Relaxed structures from a DFT study of C on Ga's site at the As core of the 90° Shockley partial in GaAs (F-43m)

They can include metastable forms and reference structures, such as a clean host or a free molecule. Learned potentials proposed many of the starting structures, and made any amorphous part.

The defect in the dipole's cell (As288CGa287, net moment 1 μB), relaxed in r2SCAN:
576
Lattice="19.6274 -19.6999 0.0151 21.968 19.6999 -0.0305 0 0 16.0337" pbc="T T T"
Ga 22.722 -15.997 0.008
As 15.678 -13.534 0.008
As 22.624 -13.539 0.007
Ga 18.002 -12.71 0.009
As 10.982 -10.26 0.019
As 17.973 -10.25 0.008
As 24.879 -10.236 0.004
Ga 20.294 -9.434 0.007
As 20.332 -6.975 0.008
As 27.196 -6.99 0.013
Ga 22.651 -6.152 0.007
Ga 29.493 -6.195 0.045
Ga 8.598 -6.118 0.014
Ga 15.708 -6.141 0.002
As 8.504 -3.661 0.014
As 15.837 -3.684 -0.003
As 22.766 -3.691 0.013
Ga 3.803 -2.867 0.007
Ga 18.197 -2.868 0.005
Ga 25.081 -2.859 0.019
As 18.535 -0.423 0.004
Ga 1.1 0.414 0.014
Ga 20.854 0.423 -0.008
As 35.436 2.823 -0.001
As 21.14 2.871 -0.001
As 14.359 3 -0.009
Ga 23.468 3.71 0.002
Ga 37.751 3.709 -0.019
Ga 16.64 3.753 -0.001
As 30.604 6.081 0.026
As 16.709 6.189 -0.003
As 23.581 6.164 -0.002
Ga 32.937 6.949 -0.003
Ga 19.003 6.992 -0.007
Ga 25.91 6.978 0.004
As 12.132 9.412 -0.01
As 19.021 9.438 -0.011
As 25.947 9.438 -0.006
Ga 14.408 10.257 -0.018
Ga 21.318 10.266 -0.016
Ga 28.275 10.256 0.006
As 14.361 12.721 -0.016
As 28.249 12.721 -0.012
Ga 23.579 13.544 -0.024
As 29.531 -3.739 0.068
As 3.442 -0.416 0.073
Ga 7.908 0.397 0.056
Ga 30.58 3.588 0.08
Ga 31.835 -2.996 0.219
Ga 13.89 0.617 0.271
As 32.428 -0.627 0.763
Ga 11.644 0.608 1.303
As 34.727 -0.621 1.748
Ga 12.183 -6.051 1.943
As 12.246 -3.568 1.852
As 10.97 2.931 1.894
Ga 8.703 7.007 1.947
As 19.962 15.98 1.935
As 16.977 -16.819 2.004
Ga 19.284 -15.987 2.011
As 19.169 -13.534 2.011
As 26.045 -13.508 1.99
Ga 14.473 -12.744 2.015
Ga 21.476 -12.716 2.01
As 14.47 -10.262 2.008
As 21.44 -10.261 2.01
As 28.304 -10.261 1.994
Ga 30.611 -9.511 2.005
Ga 9.82 -9.392 2.027
Ga 16.806 -9.433 2.015
Ga 23.742 -9.435 2.012
As 30.602 -7.084 2.019
As 16.846 -6.964 2.02
As 23.768 -6.982 2.015
As 9.832 -6.9 2.014
Ga 19.185 -6.152 2.016
Ga 26.07 -6.175 2.016
As 5.021 -3.672 2.018
As 19.311 -3.692 2.024
As 26.155 -3.717 2.027
Ga 35.095 -3.044 1.976
Ga 21.646 -2.857 2.017
Ga 14.692 -2.809 1.983
As 28.784 -0.475 1.984
As 21.965 -0.408 1.999
Ga 17.503 0.411 2.036
Ga 24.313 0.43 1.959
Ga 39.267 0.428 1.964
As 4.237 2.87 1.997
As 17.716 2.869 2.003
As 24.632 2.876 1.999
Ga 34.155 3.574 2.01
Ga 20.019 3.699 2.007
Ga 27.002 3.676 2.014
Ga 6.491 3.751 1.96
Ga 13.212 3.819 1.969
As 27.087 6.142 2.005
As 34.102 6.073 1.995
As 13.269 6.239 2.001
As 20.128 6.154 1.998
Ga 29.439 6.934 2.038
Ga 15.567 7.003 1.99
Ga 22.434 6.988 2.001
As 15.565 9.447 1.985
As 22.471 9.446 1.992
As 29.466 9.424 2.01
Ga 17.861 10.249 1.985
Ga 24.786 10.273 1.996
As 17.815 12.697 1.968
As 24.76 12.733 1.984
Ga 20.102 13.528 1.97
Ga 27.08 13.566 1.994
Ga 22.254 16.814 1.953
As 21.951 19.272 1.977
Ga 32.886 -6.302 2.081
Ga 28.452 -2.931 2.07
Ga 7.343 -2.793 2.06
As 15.213 -0.398 2.063
Ga 4.645 0.421 2.061
As 31.705 2.774 2.146
As 32.845 -3.876 2.217
As 7.029 -0.34 2.2
Ga 31.026 0.407 2.48
As 11.756 -0.361 3.633
Ga 11.194 -2.751 3.912
As 38.077 -0.432 3.908
Ga 27.645 0.409 3.935
Ga 35.698 0.414 3.879
Ga 9.857 3.799 3.924
As 9.845 6.231 3.943
As 20.437 -16.826 4.013
Ga 22.73 -15.997 4.019
As 15.678 -13.543 4.014
As 22.618 -13.546 4.014
Ga 18.002 -12.718 4.014
Ga 24.91 -12.724 4.009
As 10.985 -10.262 4.026
As 17.975 -10.259 4.014
As 24.866 -10.277 4.012
Ga 27.16 -9.48 4.004
Ga 13.309 -9.386 4.005
Ga 20.294 -9.441 4.015
As 20.332 -6.983 4.017
As 27.16 -7.046 4.016
As 13.33 -6.897 3.984
Ga 29.469 -6.339 4.028
Ga 22.644 -6.154 4.019
Ga 15.689 -6.108 4.024
Ga 8.674 -6.003 4.024
As 29.458 -3.924 4.039
As 36.236 -3.775 3.993
As 22.763 -3.698 4.021
As 15.789 -3.642 4.036
As 8.698 -3.495 4.028
Ga 3.771 -2.881 4.005
Ga 25.073 -2.873 4.03
Ga 18.175 -2.848 4.031
As 3.439 -0.424 4.013
As 25.347 -0.42 3.994
Ga 1.123 0.419 3.988
Ga 14.054 0.396 4.049
Ga 20.872 0.422 4.038
As 28.148 2.832 4.039
As 14.284 2.871 3.957
As 21.153 2.873 4.01
As 35.416 2.856 3.995
As 7.573 2.996 3.989
Ga 16.577 3.69 3.995
Ga 23.484 3.706 4.007
Ga 37.755 3.699 3.974
As 16.676 6.147 3.993
As 23.595 6.167 4.003
Ga 32.944 6.945 4.01
Ga 12.135 7.016 4.003
Ga 18.976 6.965 3.996
Ga 25.925 6.991 4.006
As 12.128 9.442 4.01
As 19.005 9.417 3.985
As 25.969 9.46 3.998
Ga 14.439 10.189 4.016
Ga 21.302 10.254 3.99
Ga 28.304 10.294 4.008
As 14.424 12.615 4.036
As 21.265 12.71 3.975
As 28.307 12.78 3.995
Ga 16.688 13.476 3.992
Ga 23.567 13.534 3.981
As 23.437 15.987 3.964
Ga 18.847 16.814 3.955
As 18.525 -0.404 4.083
Ga 30.569 3.615 4.143
As 30.598 6.098 4.077
Ga 31.668 -3.047 4.233
Ga 8.068 0.606 4.288
As 31.155 -0.644 4.782
Ga 10.307 0.598 5.327
As 28.858 -0.625 5.787
As 34.781 -0.492 5.917
Ga 39.252 0.418 5.922
As 10.939 2.922 5.906
As 16.959 -16.826 6.012
Ga 19.272 -15.997 6.017
As 19.163 -13.541 6.021
As 26.044 -13.505 6.027
Ga 14.512 -12.702 6.019
Ga 21.471 -12.723 6.021
As 21.435 -10.267 6.021
As 28.311 -10.261 6.006
As 14.49 -10.234 6.006
Ga 30.612 -9.483 6.033
Ga 9.82 -9.394 6.03
Ga 16.823 -9.422 6.018
Ga 23.737 -9.443 6.016
As 30.609 -7.054 6.049
As 16.864 -6.962 6.015
As 23.763 -6.992 6.023
As 9.83 -6.903 6.027
Ga 26.067 -6.203 6.024
Ga 12.178 -6.052 6.007
Ga 19.199 -6.149 6.023
As 26.141 -3.756 6.038
As 4.99 -3.701 6.005
As 19.338 -3.694 6.025
As 12.231 -3.565 6.005
Ga 28.439 -3.03 6.033
Ga 35.086 -2.959 5.986
Ga 21.68 -2.863 6.04
Ga 7.3 -2.814 6.009
As 21.995 -0.414 6.033
Ga 24.313 0.438 6.02
As 4.232 2.875 6.011
As 17.691 2.872 6.009
As 24.622 2.884 6.02
Ga 13.229 3.713 5.971
Ga 20.008 3.693 6.006
Ga 26.977 3.702 6.014
Ga 34.238 3.687 6.04
Ga 6.497 3.754 6.018
As 13.255 6.163 5.992
As 20.118 6.152 6.003
As 27.077 6.161 6.019
As 34.157 6.15 6.012
Ga 8.709 7 5.965
Ga 15.554 6.953 6.005
Ga 22.429 6.981 6.002
As 15.577 9.391 6.014
As 22.463 9.439 5.996
As 29.46 9.442 6.025
Ga 17.868 10.216 5.994
Ga 24.779 10.26 5.999
As 17.847 12.66 5.979
As 24.745 12.719 5.988
Ga 20.118 13.528 5.98
Ga 27.063 13.544 5.99
As 20.001 15.986 5.968
Ga 22.282 16.824 5.975
As 21.975 19.284 5.959
Ga 32.911 -6.303 6.053
As 32.881 -3.875 6.138
Ga 14.644 -2.78 6.059
As 6.747 -0.403 6.093
Ga 4.466 0.411 6.052
Ga 17.323 0.425 6.076
Ga 29.425 6.961 6.059
As 14.932 -0.33 6.2
As 31.913 2.816 6.158
Ga 32.56 0.435 6.463
As 10.197 -0.388 7.637
Ga 10.813 -2.776 7.912
Ga 27.913 0.422 7.916
Ga 35.931 0.378 7.876
Ga 9.871 3.771 7.926
As 20.431 -16.825 8.024
Ga 22.723 -15.996 8.025
As 15.683 -13.533 8.026
As 22.626 -13.538 8.025
Ga 18.006 -12.708 8.029
Ga 24.908 -12.677 8.018
As 10.983 -10.256 8.038
As 17.978 -10.247 8.027
As 24.884 -10.233 8.02
Ga 13.317 -9.417 8.015
Ga 20.3 -9.43 8.028
Ga 27.188 -9.434 8.009
As 20.342 -6.97 8.032
As 27.213 -6.987 8.025
As 13.358 -6.943 7.991
Ga 8.595 -6.117 8.031
Ga 15.708 -6.139 8.02
Ga 22.663 -6.146 8.035
As 36.228 -3.804 7.973
As 8.5 -3.661 8.03
As 15.837 -3.682 8.015
As 22.815 -3.686 8.05
Ga 3.804 -2.867 8.025
Ga 18.196 -2.864 8.024
As 18.535 -0.419 8.022
As 25.524 -0.417 7.963
As 38.228 -0.44 7.956
Ga 1.103 0.415 8.034
Ga 20.855 0.427 8.011
As 35.446 2.816 8.019
As 7.628 2.879 7.999
As 21.138 2.876 8.015
As 28.188 2.858 7.998
As 14.358 3 8.008
Ga 23.467 3.713 8.016
Ga 37.757 3.708 8.002
Ga 16.639 3.755 8.017
As 9.84 6.207 7.965
As 16.707 6.189 8.018
As 23.578 6.167 8.013
Ga 12.136 6.983 7.994
Ga 19 6.994 8.01
Ga 25.908 6.98 8.021
Ga 32.94 6.953 8.018
As 12.134 9.415 8.007
As 19.019 9.44 8.008
As 25.944 9.44 8.011
Ga 14.436 10.192 8.019
Ga 21.315 10.268 8.002
Ga 28.272 10.259 8.025
As 14.425 12.62 8.029
As 21.275 12.722 7.993
As 28.245 12.724 8.006
Ga 16.696 13.458 7.971
Ga 23.578 13.545 7.995
As 23.464 16 7.985
Ga 18.842 16.795 7.978
Ga 29.515 -6.195 8.053
As 29.61 -3.741 8.059
Ga 25.153 -2.863 8.066
As 3.444 -0.416 8.092
Ga 7.906 0.397 8.074
Ga 30.599 3.581 8.126
As 30.609 6.079 8.059
Ga 31.958 -3.119 8.261
Ga 13.888 0.618 8.288
As 32.464 -0.691 8.71
Ga 11.643 0.607 9.32
As 34.739 -0.665 9.737
As 12.242 -3.569 9.868
As 10.969 2.93 9.912
As 16.984 -16.817 10.024
Ga 19.289 -15.983 10.03
As 19.176 -13.53 10.029
As 26.049 -13.501 10.007
Ga 14.472 -12.749 10.031
Ga 21.483 -12.709 10.028
As 14.469 -10.265 10.025
As 21.454 -10.252 10.029
As 28.314 -10.247 10.009
Ga 30.618 -9.489 10.022
Ga 9.818 -9.393 10.045
Ga 16.805 -9.433 10.032
Ga 23.758 -9.422 10.03
As 30.65 -7.06 10.024
As 16.847 -6.964 10.038
As 23.8 -6.968 10.036
As 9.83 -6.9 10.031
Ga 19.185 -6.15 10.033
Ga 26.11 -6.158 10.033
Ga 32.936 -6.241 10.043
Ga 12.18 -6.051 9.96
As 5.02 -3.671 10.038
As 19.316 -3.689 10.039
Ga 35.018 -3.119 9.975
Ga 21.654 -2.855 10.028
Ga 14.687 -2.809 9.998
As 28.801 -0.456 10.004
As 21.977 -0.406 10.01
Ga 24.331 0.432 9.965
Ga 39.268 0.428 9.982
As 4.239 2.874 10.014
As 17.714 2.872 10.022
As 24.631 2.878 10.01
Ga 34.154 3.559 10.025
Ga 20.016 3.702 10.023
Ga 27.001 3.672 10.023
Ga 6.493 3.756 9.977
Ga 13.211 3.82 9.986
As 27.086 6.14 10.019
As 34.099 6.063 10.01
As 13.269 6.238 10.017
As 20.125 6.157 10.016
Ga 8.706 7.018 9.966
Ga 15.572 6.99 10.024
Ga 22.432 6.991 10.018
As 15.576 9.426 10.033
As 22.469 9.448 10.01
As 29.464 9.425 10.029
Ga 17.865 10.245 10.013
Ga 24.784 10.273 10.014
As 17.822 12.692 10.006
As 24.758 12.734 10.004
Ga 20.106 13.524 9.999
Ga 27.077 13.568 10.013
As 19.991 15.977 9.987
Ga 22.272 16.816 9.989
As 21.954 19.274 9.999
As 26.287 -3.706 10.077
Ga 28.624 -2.904 10.107
Ga 7.342 -2.793 10.078
As 15.211 -0.398 10.079
Ga 4.646 0.424 10.08
Ga 17.5 0.414 10.052
Ga 29.438 6.936 10.059
As 7.029 -0.339 10.219
As 31.72 2.689 10.187
As 32.778 -3.87 10.366
Ga 31.079 0.268 10.457
As 11.756 -0.362 11.65
Ga 11.193 -2.751 11.929
As 38.063 -0.43 11.921
Ga 35.679 0.412 11.852
Ga 9.858 3.801 11.941
As 20.445 -16.817 12.032
Ga 22.739 -15.985 12.036
As 15.677 -13.544 12.03
As 22.633 -13.529 12.031
Ga 18.002 -12.717 12.031
Ga 24.927 -12.697 12.025
As 10.982 -10.271 12.042
As 17.976 -10.258 12.03
As 24.902 -10.24 12.029
Ga 13.306 -9.392 12.021
Ga 20.297 -9.438 12.03
Ga 27.204 -9.419 12.018
As 20.338 -6.98 12.031
As 27.25 -6.959 12.032
As 13.327 -6.902 11.999
Ga 22.652 -6.15 12.029
Ga 15.685 -6.11 12.039
Ga 8.674 -6.003 12.041
As 36.203 -3.77 12.003
As 22.778 -3.694 12.026
As 15.784 -3.643 12.049
As 8.699 -3.495 12.045
Ga 3.777 -2.878 12.03
Ga 25.093 -2.87 12.023
Ga 18.167 -2.848 12.039
As 3.44 -0.422 12.032
As 25.352 -0.416 12.006
Ga 1.124 0.424 12.007
Ga 20.872 0.423 12.046
Ga 27.653 0.409 11.966
As 14.284 2.87 11.974
As 21.152 2.874 12.023
As 35.418 2.852 12.005
As 7.574 2.998 12.006
Ga 16.578 3.687 12.019
Ga 23.482 3.707 12.019
Ga 37.756 3.699 11.99
As 16.678 6.143 12.025
As 9.847 6.234 11.96
As 23.594 6.167 12.017
Ga 32.939 6.933 12.024
Ga 12.136 7.018 12.018
Ga 18.977 6.964 12.019
Ga 25.924 6.989 12.02
As 12.129 9.445 12.024
As 19.007 9.416 12.012
As 25.969 9.458 12.014
Ga 14.433 10.212 12.045
Ga 21.304 10.252 12.014
Ga 28.302 10.297 12.024
As 14.403 12.641 12.042
As 21.266 12.707 12.002
As 28.307 12.782 12.011
Ga 16.672 13.484 12.021
Ga 23.567 13.533 12.004
As 23.445 15.987 11.996
Ga 18.82 16.816 11.979
Ga 29.594 -6.253 12.05
As 18.525 -0.404 12.095
Ga 14.054 0.396 12.066
As 28.135 2.831 12.054
Ga 30.556 3.584 12.141
As 30.598 6.076 12.087
As 29.726 -3.765 12.187
Ga 8.069 0.608 12.305
C 31.358 -2.836 12.783
As 31.135 -0.89 12.9
Ga 10.308 0.599 13.343
Ga 34.957 -2.903 13.915
As 28.806 -0.612 13.861
As 34.782 -0.45 13.927
Ga 39.239 0.419 13.933
As 10.94 2.923 13.922
As 16.959 -16.824 14.028
Ga 19.273 -15.996 14.033
As 19.164 -13.54 14.037
As 26.045 -13.501 14.043
Ga 14.499 -12.717 14.034
Ga 21.473 -12.721 14.036
As 21.439 -10.265 14.036
As 28.308 -10.255 14.023
As 14.482 -10.245 14.022
Ga 30.611 -9.503 14.049
Ga 9.819 -9.398 14.044
Ga 16.816 -9.429 14.032
Ga 23.741 -9.441 14.028
As 16.858 -6.968 14.028
As 23.769 -6.992 14.033
As 9.83 -6.905 14.042
Ga 19.193 -6.153 14.033
Ga 26.075 -6.203 14.032
Ga 32.831 -6.212 14.003
Ga 12.178 -6.054 14.023
As 26.113 -3.761 14.045
As 4.996 -3.701 14.025
As 19.325 -3.697 14.03
As 32.629 -3.703 14.021
As 12.231 -3.567 14.022
Ga 21.662 -2.863 14.033
Ga 7.304 -2.812 14.028
As 21.987 -0.416 14.042
Ga 24.302 0.441 14.028
As 4.234 2.878 14.028
As 17.694 2.866 14.029
As 24.615 2.885 14.033
Ga 34.208 3.65 14.044
Ga 13.231 3.713 13.987
Ga 20.011 3.689 14.024
Ga 26.968 3.701 14.033
Ga 6.498 3.757 14.034
As 20.121 6.148 14.022
As 34.142 6.122 14.026
As 13.255 6.163 14.007
As 27.076 6.16 14.034
Ga 8.708 7.003 13.979
Ga 15.55 6.966 14.029
Ga 22.432 6.978 14.02
As 15.569 9.411 14.04
As 22.467 9.435 14.015
As 29.46 9.44 14.035
Ga 17.865 10.223 14.016
Ga 24.782 10.258 14.017
As 17.832 12.668 14.006
As 24.749 12.716 14.007
Ga 20.108 13.53 14.002
Ga 27.066 13.545 14.008
As 19.983 15.988 13.984
Ga 22.269 16.827 13.996
As 21.966 19.288 13.974
As 30.591 -7.072 14.088
Ga 28.39 -3.009 14.076
Ga 14.644 -2.781 14.075
As 6.748 -0.402 14.11
Ga 4.468 0.413 14.069
Ga 17.325 0.421 14.092
Ga 29.424 6.96 14.064
As 14.933 -0.331 14.216
As 31.877 2.743 14.15
Ga 32.545 0.362 14.504
As 10.199 -0.388 15.653
As 36.119 -3.783 15.929
Ga 10.816 -2.775 15.929
Ga 35.924 0.391 15.904
Ga 9.873 3.773 15.941
As 20.43 -16.826 16.04
Ga 24.906 -12.68 16.036
Ga 13.316 -9.419 16.03
Ga 27.183 -9.439 16.03
As 13.358 -6.946 16.006
As 25.482 -0.417 15.983
As 38.215 -0.435 15.972
Ga 27.86 0.422 15.973
As 7.63 2.88 16.015
As 28.17 2.856 16.018
As 9.841 6.208 15.978
Ga 12.14 6.979 16.01
As 21.276 12.721 16.006
Ga 16.664 13.479 15.985
As 23.463 15.999 15.997
Ga 18.774 16.797 15.961
